Relaxed structures from a DFT study of these cases:
- the Ti-B pair (Ti on Al's site and interstitial B) in Al (Fm-3m); 108-site supercell
- Ti on Al's site in Al (Fm-3m); 108-site supercell
- interstitial B in Al (Fm-3m); 108-site supercell

They can include metastable forms, forms that only their symmetry keeps from distorting, and reference structures, such as a clean host or a free molecule. Many lattices were held, and may come from another functional. Learned potentials proposed many of the starting structures, and made any amorphous part.

A supercell with Ti in place of Al and interstitial B (107 Al, 1 B and 1 Ti atoms), relaxed in r2SCAN:
109
Lattice="0 0 11.9621 11.9621 0 0 0 11.9621 0" pbc="T T T"
Al 0.032 0 0.017
Al 3.956 0 0.017
Al 1.994 1.996 0.004
Al 5.969 2.006 0.038
Al 9.981 2.006 0.038
Al 0.007 3.994 0.002
Al 3.98 3.994 0.002
Al 7.975 4.019 0.017
Al 1.994 5.981 0.003
Al 5.979 5.981 0.004
Al 9.971 5.981 0.004
Al 7.975 7.943 0.017
Al 0.007 7.968 0.002
Al 3.98 7.968 0.002
Al 1.994 9.966 0.004
Al 5.969 9.956 0.038
Al 9.981 9.956 0.038
Al 1.994 0 2.004
Al 5.992 0 1.995
Al 9.958 0 1.995
Al 0.008 1.993 1.994
Al 3.98 1.993 1.994
Al 7.975 1.983 1.995
Al 1.994 3.991 2.001
Al 5.982 3.995 1.994
Al 9.967 3.995 1.994
Al 0.004 5.981 2.001
Al 3.983 5.981 2.001
Al 7.975 5.981 2.004
Al 1.994 7.971 2.001
Al 5.982 7.967 1.994
Al 9.967 7.967 1.994
Al 0.008 9.97 1.994
Al 3.98 9.97 1.994
Al 7.975 9.979 1.995
Al 0.017 0 3.985
Al 3.97 0 3.985
Al 7.975 0 4.023
Al 1.994 1.999 3.992
Al 5.982 1.993 3.992
Al 9.967 1.993 3.992
Al 0.004 3.991 3.988
Al 3.984 3.991 3.988
Al 7.975 4.005 3.985
Al 1.994 5.981 3.988
Al 5.976 5.981 3.992
Al 9.974 5.981 3.992
Al 0.004 7.971 3.988
Al 3.984 7.971 3.988
Al 7.975 7.958 3.985
Al 1.994 9.963 3.992
Al 5.982 9.969 3.992
Al 9.967 9.969 3.992
Al 1.994 0 5.976
Al 5.943 0 5.968
Al 10.007 0 5.968
Al 0.018 2.002 5.97
Al 3.969 2.002 5.97
Al 7.975 2.032 5.968
Al 1.994 3.991 5.979
Al 5.972 4.005 5.97
Al 9.977 4.005 5.97
Al 0.003 5.981 5.979
Al 3.984 5.981 5.979
Al 7.975 5.981 5.976
Al 1.994 7.971 5.979
Al 5.972 7.957 5.97
Al 9.977 7.957 5.97
Al 7.975 9.93 5.968
Al 0.018 9.96 5.97
Al 3.969 9.96 5.97
Al 7.975 0 7.718
Al 0.013 0 7.961
Al 3.974 0 7.961
Al 1.994 1.998 7.974
Al 5.951 2.024 7.951
Al 9.998 2.024 7.951
Al 0.009 3.996 7.971
Al 3.978 3.996 7.971
Al 7.975 4.001 7.961
Al 1.994 5.981 7.97
Al 5.977 5.981 7.974
Al 9.973 5.981 7.974
Al 0.009 7.966 7.971
Al 3.978 7.966 7.971
Al 7.975 7.961 7.961
Al 5.951 9.938 7.951
Al 9.998 9.938 7.951
Al 1.994 9.964 7.974
B 7.975 0 9.768
Al 1.994 0 9.973
Al 5.855 0 10.007
Al 10.094 0 10.007
Al 0.007 2 9.975
Al 3.98 2 9.975
Al 7.975 2.119 10.007
Al 1.994 3.999 9.97
Al 5.975 3.994 9.975
Al 9.974 3.994 9.975
Al 0.011 5.981 9.97
Al 3.976 5.981 9.97
Al 7.975 5.981 9.973
Al 1.994 7.963 9.97
Al 5.975 7.968 9.975
Al 9.974 7.968 9.975
Al 7.975 9.843 10.007
Al 0.007 9.963 9.975
Al 3.98 9.963 9.975
Ti 7.975 0 11.945

A supercell with Ti in place of Al and interstitial B (107 Al, 1 B and 1 Ti atoms), relaxed in r2SCAN:
109
Lattice="0 0 11.9621 11.9621 0 0 0 11.9621 0" pbc="T T T"
Al 1.99 1.99 0.007
Al 5.98 1.99 0.011
Al 0.041 4.029 0.033
Al 3.98 3.992 0.002
Al 7.939 4.03 0.036
Al 2.004 5.992 0.003
Al 5.974 5.995 0.004
Al 9.965 5.977 0.007
Al 0.005 7.967 0.002
Al 3.995 7.982 0.002
Al 2.008 9.961 0.004
Al 9.965 9.967 0.011
Al 0.043 11.926 0.036
Al 10.01 2.035 0.218
Al 6.011 0.002 1.964
Al 0.036 1.988 2.022
Al 3.992 1.988 1.993
Al 7.964 1.99 1.995
Al 2.006 3.995 2.008
Al 5.976 3.995 1.999
Al 9.962 4.024 2.022
Al 0.007 5.993 2.008
Al 3.985 5.99 1.997
Al 7.97 5.995 2.001
Al 2.003 7.973 1.997
Al 5.994 7.988 1.981
Al 9.963 7.979 1.993
Al 0.008 9.963 1.999
Al 4.001 9.981 1.981
Al 7.977 9.998 1.964
Al 2.008 11.958 2.001
Al 9.965 11.952 1.995
Al 7.978 0.003 4
Al 2.005 1.996 4
Al 5.981 1.988 3.983
Al 9.964 1.989 3.99
Al 0.005 3.993 4
Al 3.982 3.994 3.993
Al 7.972 3.992 3.995
Al 1.998 5.985 3.987
Al 5.978 5.99 3.989
Al 9.97 5.992 4
Al 0.007 7.97 3.993
Al 3.994 7.981 3.981
Al 7.973 7.982 3.98
Al 2.003 9.965 3.989
Al 5.994 9.981 3.974
Al 9.963 9.969 3.983
Al 0.005 11.96 3.995
Al 3.995 11.96 3.98
Al 0.004 1.995 5.984
Al 3.975 1.996 5.97
Al 7.968 1.99 5.985
Al 1.993 3.992 5.982
Al 5.967 3.995 5.969
Al 9.969 3.991 5.984
Al 0.004 5.98 5.982
Al 3.988 5.985 5.977
Al 7.972 5.992 5.97
Al 1.998 7.975 5.977
Al 5.978 7.973 5.972
Al 9.97 7.963 5.97
Al 0.007 9.955 5.969
Al 3.985 9.965 5.972
Al 7.97 9.961 5.967
Al 2.004 11.959 5.97
Al 5.974 11.958 5.967
Al 9.965 11.955 5.985
Al 5.952 1.988 7.939
Al 9.955 1.98 7.92
Al 7.941 4.029 7.933
Al 9.962 9.94 7.939
Al 0.041 11.929 7.933
Al 7.939 11.926 7.932
Al 1.99 1.995 7.971
Al 0.005 3.993 7.969
Al 3.975 3.993 7.969
Al 1.993 5.98 7.97
Al 5.967 5.993 7.967
Al 9.969 5.978 7.971
Al 0.005 7.962 7.969
Al 3.982 7.97 7.968
Al 7.972 7.967 7.97
Al 2.006 9.955 7.967
Al 5.976 9.963 7.967
Al 3.98 11.96 7.97
Al 7.757 2.035 9.927
Al 10.01 11.744 9.927
Al 0.055 1.98 9.982
Al 3.985 1.989 9.973
Al 1.99 3.991 9.968
Al 5.952 4.024 9.974
Al 9.955 4.042 9.982
Al 0.004 5.978 9.968
Al 3.975 5.992 9.966
Al 7.968 5.977 9.972
Al 2.005 7.963 9.966
Al 5.981 7.979 9.974
Al 9.964 7.972 9.973
Al 0.036 9.94 9.974
Al 3.992 9.969 9.974
Al 7.964 9.967 9.972
Al 1.99 11.955 9.972
Al 5.98 11.952 9.972
B 9.85 1.875 10.087
Ti 8.014 0.039 11.923
Al 3.975 0.003 11.959
Al 7.978 7.962 11.959
Al 6.011 9.998 11.96

A supercell with Ti in place of Al and interstitial B (107 Al, 1 B and 1 Ti atoms), relaxed in r2SCAN:
109
Lattice="0 0 11.9621 11.9621 0 0 0 11.9621 0" pbc="T T T"
Al 0.007 0 0.011
Ti 7.981 0 0.014
Al 1.967 2.023 0.035
Al 6.027 2.012 0.032
Al 9.959 1.986 0.003
Al 3.987 3.995 0.009
Al 7.983 4.01 0.004
Al 11.957 3.996 0.003
Al 5.985 5.981 0.001
Al 9.964 5.981 0.003
Al 3.987 7.967 0.009
Al 7.983 7.952 0.004
Al 11.957 7.966 0.003
Al 1.967 9.94 0.035
Al 6.027 9.95 0.032
Al 9.959 9.976 0.003
Al 3.979 0 0.131
Al 1.983 0 2.003
Al 6.005 0 1.994
Al 9.956 0 1.993
Al 3.991 1.999 1.993
Al 7.986 1.987 1.993
Al 11.952 1.99 1.995
Al 1.992 3.998 2.002
Al 5.994 3.992 1.994
Al 9.963 3.988 1.989
Al -0.001 5.981 1.999
Al 3.988 5.981 2.004
Al 7.977 5.981 1.993
Al 1.992 7.964 2.002
Al 5.994 7.97 1.994
Al 9.963 7.974 1.989
Al 3.991 9.963 1.993
Al 7.986 9.975 1.993
Al 11.952 9.972 1.995
Al 3.984 0 3.99
Al 7.983 0 3.999
Al 11.957 0 3.988
Al 1.994 1.995 3.99
Al 5.988 1.986 3.986
Al 9.958 1.99 3.985
Al 3.988 3.997 3.988
Al 7.975 3.991 3.99
Al 11.959 3.99 3.988
Al 1.992 5.981 3.986
Al 5.983 5.981 3.99
Al 9.967 5.981 3.99
Al 3.988 7.965 3.988
Al 7.975 7.971 3.99
Al 11.959 7.972 3.988
Al 1.994 9.967 3.99
Al 5.988 9.976 3.986
Al 9.958 9.972 3.985
Al 1.981 0 5.975
Al 5.991 0 5.975
Al 9.964 0 5.973
Al 3.985 2.009 5.974
Al 7.982 1.994 5.974
Al 11.955 1.998 5.972
Al 1.99 3.996 5.972
Al 5.984 3.998 5.973
Al 9.968 3.993 5.978
Al 3.989 5.981 5.972
Al 7.975 5.981 5.979
Al 11.958 5.981 5.979
Al 1.99 7.966 5.972
Al 5.984 7.965 5.973
Al 9.968 7.97 5.978
Al 3.985 9.954 5.974
Al 7.982 9.968 5.974
Al 11.955 9.964 5.972
Al 3.973 0 7.844
Al 7.979 0 7.95
Al 1.959 2.033 7.937
Al 6.021 2.017 7.947
Al 1.959 9.93 7.937
Al 6.021 9.945 7.947
Al 11.957 0 7.963
Al 9.958 1.987 7.975
Al 3.987 3.998 7.96
Al 7.983 3.998 7.969
Al 11.953 3.996 7.973
Al 1.991 5.981 7.973
Al 5.981 5.981 7.972
Al 9.968 5.981 7.97
Al 3.987 7.964 7.96
Al 7.983 7.964 7.969
Al 11.953 7.966 7.973
Al 9.958 9.975 7.975
Al 1.875 0 9.976
B 3.992 0 9.971
Al 6.117 0 9.979
Al 9.958 0 9.981
Al 7.983 1.992 9.984
Al 11.958 1.999 9.976
Al 3.986 2.124 9.969
Al 1.981 3.998 9.966
Al 6.001 3.991 9.976
Al 9.959 3.995 9.977
Al 3.986 5.981 9.966
Al 7.984 5.981 9.97
Al 11.955 5.981 9.966
Al 1.981 7.964 9.966
Al 6.001 7.971 9.976
Al 9.959 7.968 9.977
Al 3.986 9.838 9.969
Al 7.983 9.97 9.984
Al 11.958 9.963 9.976
Al 1.993 5.981 11.961
